Relaxed structures: Fm-3m MgO(100) on I-42d AgGaTe2(101)

10 cells of MgO(100) on 2 of AgGaTe2(101), with [01-3] along [010]; the film is strained by +2.9% and −4.5% in the plane and +0.7% along its normal. The learned potential PET-MAD placed the film on the substrate, for up to three pairs of terminations. DFT then relaxed up to 6 Å on each side of the interface, with the rest of the substrate held and the rest of the film rigid, and the same atoms of each slab alone.

The interface (16 Ag, 16 Ga, 90 Mg, 90 O and 32 Te atoms), relaxed in r2SCAN+rVV10:
244
Lattice="6.3196 0 0 0 13.6224 0 0 0 56" pbc="T T F"
Te 4.111 4.024 7.572
Te 0.951 10.836 7.572
Ag 6.155 2.561 8.296
Ag 2.995 9.372 8.296
Ag 5.965 5.405 9.001
Ag 2.805 12.217 9.001
Te 1.735 1.196 9.483
Te 4.894 8.007 9.483
Ga 3.245 3.361 9.932
Ga 0.085 10.172 9.932
Te 1.73 5.393 10.748
Te 4.889 12.204 10.748
Ga 0.014 0.698 11.425
Ga 3.174 7.51 11.425
Te 4.747 2.707 12.013
Te 1.588 9.518 12.013
Ag 0 4.827 12.83
Ag 3.16 11.638 12.83
Te 1.468 0.085 13.53
Te 4.628 6.896 13.53
Ag 3.16 2.155 14.23
Ag 0 8.966 14.23
Te 1.58 4.276 15.029
Te 4.74 11.087 15.029
Ga 3.16 6.293 15.629
Ga 0 13.104 15.629
Te 4.852 1.551 16.329
Te 1.692 8.362 16.329
Ga 0 3.62 17.029
Ga 3.16 10.432 17.029
Te 4.74 5.638 17.63
Te 1.58 12.449 17.63
Ag 3.16 0.948 18.429
Ag 0 7.759 18.429
Te 1.468 3.017 19.128
Te 4.628 9.828 19.128
Ag 3.16 5.086 19.828
Ag 0 11.897 19.828
Te 4.74 0.396 20.627
Te 1.58 7.207 20.627
Ga 0 2.414 21.228
Ga 3.16 9.225 21.228
Te 4.852 4.483 21.928
Te 1.692 11.294 21.928
Ga 0 6.552 22.627
Ga 3.16 13.363 22.627
Te 1.58 1.758 23.228
Te 4.74 8.569 23.228
Ag 6.292 10.719 24.043
Ag 3.172 3.889 24.073
Te 1.444 5.963 24.716
Te 4.602 12.795 24.731
Ag 0.239 1 25.535
Ag 3.36 7.83 25.527
Te 4.906 3.193 26.118
Te 1.728 10.051 26.065
Ga 6.28 5.37 26.814
Ga 3.137 12.191 26.832
Ga 2.795 2.763 27.509
Ga 5.971 9.563 27.464
Te 4.805 7.294 27.814
Te 1.639 0.489 27.858
Te 1.81 4.852 28.559
Te 4.743 11.409 28.7
Mg 2.612 0.575 31.61
O 4.511 1.256 31.558
Mg 0.087 1.937 31.606
O 1.987 2.606 31.572
Mg 3.878 3.295 31.628
O 5.766 3.973 31.58
Mg 1.343 4.648 31.596
O 3.25 5.34 31.577
Mg 5.144 6.019 31.606
O 0.718 6.707 31.562
Mg 2.616 7.383 31.606
O 4.511 8.066 31.568
Mg 0.087 8.738 31.623
O 1.978 9.427 31.556
Mg 3.875 10.102 31.592
O 5.783 10.783 31.586
Mg 1.354 11.475 31.618
O 3.247 12.163 31.582
Mg 5.146 12.85 31.622
O 0.719 13.513 31.577
O 2.617 0.574 33.709
Mg 4.51 1.255 33.708
O 0.086 1.934 33.706
Mg 1.981 2.615 33.706
O 3.877 3.295 33.712
Mg 5.774 3.978 33.704
O 1.35 4.658 33.703
Mg 3.246 5.341 33.703
O 5.143 6.022 33.706
Mg 0.72 6.698 33.703
O 2.613 7.385 33.703
Mg 4.509 8.065 33.702
O 0.088 8.743 33.708
Mg 1.984 9.427 33.703
O 3.877 10.107 33.702
Mg 5.773 10.788 33.707
O 1.352 11.469 33.709
Mg 3.248 12.151 33.706
O 5.143 12.835 33.709
Mg 0.721 13.515 33.707
Mg 2.615 0.572 35.821
O 4.511 1.253 35.817
Mg 0.086 1.935 35.821
O 1.982 2.616 35.816
Mg 3.878 3.297 35.82
O 5.774 3.978 35.815
Mg 1.35 4.659 35.819
O 3.246 5.34 35.815
Mg 5.142 6.021 35.819
O 0.719 6.701 35.815
Mg 2.614 7.383 35.819
O 4.51 8.065 35.815
Mg 0.087 8.744 35.819
O 1.983 9.426 35.815
Mg 3.878 10.107 35.819
O 5.774 10.788 35.815
Mg 1.351 11.469 35.82
O 3.247 12.15 35.816
Mg 5.143 12.833 35.821
O 0.719 13.513 35.816
O 2.615 0.572 37.93
Mg 4.51 1.253 37.93
O 0.087 1.934 37.93
Mg 1.983 2.615 37.93
O 3.878 3.296 37.93
Mg 5.774 3.978 37.93
O 1.351 4.659 37.93
Mg 3.247 5.34 37.93
O 5.142 6.021 37.93
Mg 0.719 6.702 37.93
O 2.615 7.383 37.93
Mg 4.51 8.064 37.93
O 0.087 8.745 37.93
Mg 1.983 9.426 37.93
O 3.878 10.108 37.93
Mg 5.774 10.789 37.93
O 1.351 11.47 37.93
Mg 3.247 12.151 37.93
O 5.142 12.832 37.93
Mg 0.719 13.513 37.93
Mg 2.615 0.572 40.037
O 4.51 1.253 40.037
Mg 0.087 1.934 40.037
O 1.983 2.615 40.037
Mg 3.878 3.296 40.037
O 5.774 3.978 40.037
Mg 1.351 4.659 40.037
O 3.247 5.34 40.037
Mg 5.142 6.021 40.037
O 0.719 6.702 40.037
Mg 2.615 7.383 40.037
O 4.51 8.064 40.037
Mg 0.087 8.745 40.037
O 1.983 9.426 40.037
Mg 3.878 10.108 40.037
O 5.774 10.789 40.037
Mg 1.351 11.47 40.037
O 3.247 12.151 40.037
Mg 5.142 12.832 40.037
O 0.719 13.513 40.037
O 2.615 0.572 42.144
Mg 4.51 1.253 42.144
O 0.087 1.934 42.144
Mg 1.983 2.615 42.144
O 3.878 3.296 42.144
Mg 5.774 3.978 42.144
O 1.351 4.659 42.144
Mg 3.247 5.34 42.144
O 5.142 6.021 42.144
Mg 0.719 6.702 42.144
O 2.615 7.383 42.144
Mg 4.51 8.064 42.144
O 0.087 8.745 42.144
Mg 1.983 9.426 42.144
O 3.878 10.108 42.144
Mg 5.774 10.789 42.144
O 1.351 11.47 42.144
Mg 3.247 12.151 42.144
O 5.142 12.832 42.144
Mg 0.719 13.513 42.144
O 4.509 1.253 44.236
O 1.982 2.615 44.236
O 5.773 3.977 44.236
O 3.246 5.34 44.236
O 0.718 6.702 44.236
O 4.509 8.064 44.236
O 1.982 9.426 44.236
O 5.773 10.789 44.236
O 3.246 12.151 44.236
O 0.718 13.513 44.236
Mg 2.614 0.573 44.254
Mg 0.086 1.935 44.254
Mg 3.878 3.297 44.254
Mg 1.35 4.66 44.254
Mg 5.141 6.022 44.254
Mg 2.614 7.384 44.254
Mg 0.086 8.746 44.254
Mg 3.878 10.108 44.254
Mg 1.35 11.471 44.254
Mg 5.141 12.833 44.254
O 2.612 0.572 46.339
O 0.085 1.934 46.339
O 3.877 3.297 46.339
O 1.349 4.659 46.339
O 5.14 6.021 46.339
O 2.612 7.383 46.339
O 0.085 8.746 46.339
O 3.877 10.108 46.339
O 1.349 11.47 46.339
O 5.14 12.832 46.339
Mg 4.509 1.255 46.357
Mg 1.981 2.617 46.357
Mg 5.773 3.979 46.357
Mg 3.245 5.341 46.357
Mg 0.717 6.703 46.357
Mg 4.509 8.066 46.357
Mg 1.981 9.428 46.357
Mg 5.773 10.79 46.357
Mg 3.245 12.152 46.357
Mg 0.717 13.515 46.357
Mg 2.613 0.573 48.454
O 4.509 1.254 48.469
Mg 0.085 1.935 48.454
O 1.982 2.616 48.469
Mg 3.877 3.298 48.454
O 5.773 3.978 48.469
Mg 1.349 4.66 48.454
O 3.246 5.34 48.469
Mg 5.141 6.022 48.454
O 0.718 6.703 48.469
Mg 2.613 7.384 48.454
O 4.509 8.065 48.469
Mg 0.085 8.746 48.454
O 1.982 9.427 48.469
Mg 3.877 10.109 48.454
O 5.773 10.789 48.469
Mg 1.349 11.471 48.454
O 3.246 12.152 48.469
Mg 5.141 12.833 48.454
O 0.718 13.514 48.469

The strained slab of Fm-3m MgO(100) alone (90 Mg and 90 O atoms), relaxed in r2SCAN+rVV10:
180
Lattice="6.3196 0 0 0 13.6224 0 0 0 30.24" pbc="T T F"
Mg 2.614 0.571 6.695
O 4.51 1.252 6.655
Mg 0.086 1.933 6.695
O 1.982 2.615 6.655
Mg 3.878 3.296 6.695
O 5.774 3.977 6.655
Mg 1.35 4.658 6.695
O 3.246 5.339 6.655
Mg 5.142 6.02 6.695
O 0.718 6.701 6.655
Mg 2.614 7.382 6.695
O 4.51 8.064 6.655
Mg 0.086 8.745 6.695
O 1.982 9.426 6.655
Mg 3.878 10.107 6.695
O 5.774 10.788 6.655
Mg 1.35 11.469 6.695
O 3.246 12.15 6.655
Mg 5.142 12.831 6.695
O 0.718 13.512 6.655
O 2.614 0.571 8.793
Mg 4.51 1.252 8.786
O 0.086 1.933 8.793
Mg 1.982 2.615 8.786
O 3.878 3.296 8.793
Mg 5.774 3.977 8.786
O 1.35 4.658 8.793
Mg 3.246 5.339 8.786
O 5.142 6.02 8.793
Mg 0.718 6.701 8.786
O 2.614 7.382 8.793
Mg 4.51 8.064 8.786
O 0.086 8.745 8.793
Mg 1.982 9.426 8.786
O 3.878 10.107 8.793
Mg 5.774 10.788 8.786
O 1.35 11.469 8.793
Mg 3.246 12.15 8.786
O 5.142 12.831 8.793
Mg 0.718 13.512 8.786
Mg 2.614 0.571 10.902
O 4.51 1.252 10.901
Mg 0.086 1.933 10.902
O 1.982 2.615 10.901
Mg 3.878 3.296 10.902
O 5.774 3.977 10.901
Mg 1.35 4.658 10.902
O 3.246 5.339 10.901
Mg 5.142 6.02 10.902
O 0.719 6.701 10.901
Mg 2.614 7.382 10.902
O 4.51 8.063 10.901
Mg 0.086 8.745 10.902
O 1.982 9.426 10.901
Mg 3.878 10.107 10.902
O 5.774 10.788 10.901
Mg 1.35 11.469 10.902
O 3.246 12.15 10.901
Mg 5.142 12.831 10.902
O 0.719 13.512 10.901
O 2.614 0.571 13.013
Mg 4.51 1.252 13.013
O 0.087 1.933 13.013
Mg 1.982 2.614 13.013
O 3.878 3.296 13.013
Mg 5.774 3.977 13.013
O 1.351 4.658 13.013
Mg 3.246 5.339 13.013
O 5.142 6.02 13.013
Mg 0.719 6.701 13.013
O 2.614 7.382 13.013
Mg 4.51 8.063 13.013
O 0.087 8.744 13.013
Mg 1.982 9.425 13.013
O 3.878 10.107 13.013
Mg 5.774 10.788 13.013
O 1.351 11.469 13.013
Mg 3.246 12.15 13.013
O 5.142 12.831 13.013
Mg 0.719 13.512 13.013
Mg 2.614 0.571 15.12
O 4.51 1.252 15.12
Mg 0.087 1.933 15.12
O 1.982 2.614 15.12
Mg 3.878 3.296 15.12
O 5.774 3.977 15.12
Mg 1.351 4.658 15.12
O 3.246 5.339 15.12
Mg 5.142 6.02 15.12
O 0.719 6.701 15.12
Mg 2.614 7.382 15.12
O 4.51 8.063 15.12
Mg 0.087 8.744 15.12
O 1.982 9.425 15.12
Mg 3.878 10.107 15.12
O 5.774 10.788 15.12
Mg 1.351 11.469 15.12
O 3.246 12.15 15.12
Mg 5.142 12.831 15.12
O 0.719 13.512 15.12
O 2.614 0.571 17.227
Mg 4.51 1.252 17.227
O 0.087 1.933 17.227
Mg 1.982 2.614 17.227
O 3.878 3.296 17.227
Mg 5.774 3.977 17.227
O 1.351 4.658 17.227
Mg 3.246 5.339 17.227
O 5.142 6.02 17.227
Mg 0.719 6.701 17.227
O 2.614 7.382 17.227
Mg 4.51 8.063 17.227
O 0.087 8.744 17.227
Mg 1.982 9.425 17.227
O 3.878 10.107 17.227
Mg 5.774 10.788 17.227
O 1.351 11.469 17.227
Mg 3.246 12.15 17.227
O 5.142 12.831 17.227
Mg 0.719 13.512 17.227
Mg 2.613 0.572 19.337
O 4.509 1.252 19.32
Mg 0.086 1.934 19.337
O 1.982 2.614 19.32
Mg 3.877 3.296 19.337
O 5.773 3.977 19.32
Mg 1.35 4.659 19.337
O 3.245 5.339 19.32
Mg 5.141 6.021 19.337
O 0.718 6.701 19.32
Mg 2.613 7.383 19.337
O 4.509 8.063 19.32
Mg 0.086 8.745 19.337
O 1.982 9.425 19.32
Mg 3.877 10.108 19.337
O 5.773 10.788 19.32
Mg 1.35 11.47 19.337
O 3.245 12.15 19.32
Mg 5.141 12.832 19.337
O 0.718 13.512 19.32
O 2.612 0.571 21.422
Mg 4.508 1.254 21.44
O 0.085 1.934 21.422
Mg 1.981 2.616 21.44
O 3.876 3.296 21.422
Mg 5.772 3.978 21.44
O 1.349 4.658 21.422
Mg 3.245 5.34 21.44
O 5.14 6.02 21.422
Mg 0.717 6.703 21.44
O 2.612 7.382 21.422
Mg 4.508 8.065 21.44
O 0.085 8.745 21.422
Mg 1.981 9.427 21.44
O 3.876 10.107 21.422
Mg 5.772 10.789 21.44
O 1.349 11.469 21.422
Mg 3.245 12.152 21.44
O 5.14 12.831 21.422
Mg 0.717 13.514 21.44
Mg 2.613 0.572 23.537
Mg 0.085 1.934 23.537
Mg 3.877 3.297 23.537
Mg 1.349 4.659 23.537
Mg 5.141 6.021 23.537
Mg 2.613 7.383 23.537
Mg 0.085 8.746 23.537
Mg 3.877 10.108 23.537
Mg 1.349 11.47 23.537
Mg 5.141 12.832 23.537
O 4.509 1.253 23.552
O 1.982 2.615 23.552
O 5.773 3.977 23.552
O 3.245 5.34 23.552
O 0.718 6.702 23.552
O 4.509 8.064 23.552
O 1.982 9.426 23.552
O 5.773 10.789 23.552
O 3.245 12.151 23.552
O 0.718 13.513 23.552
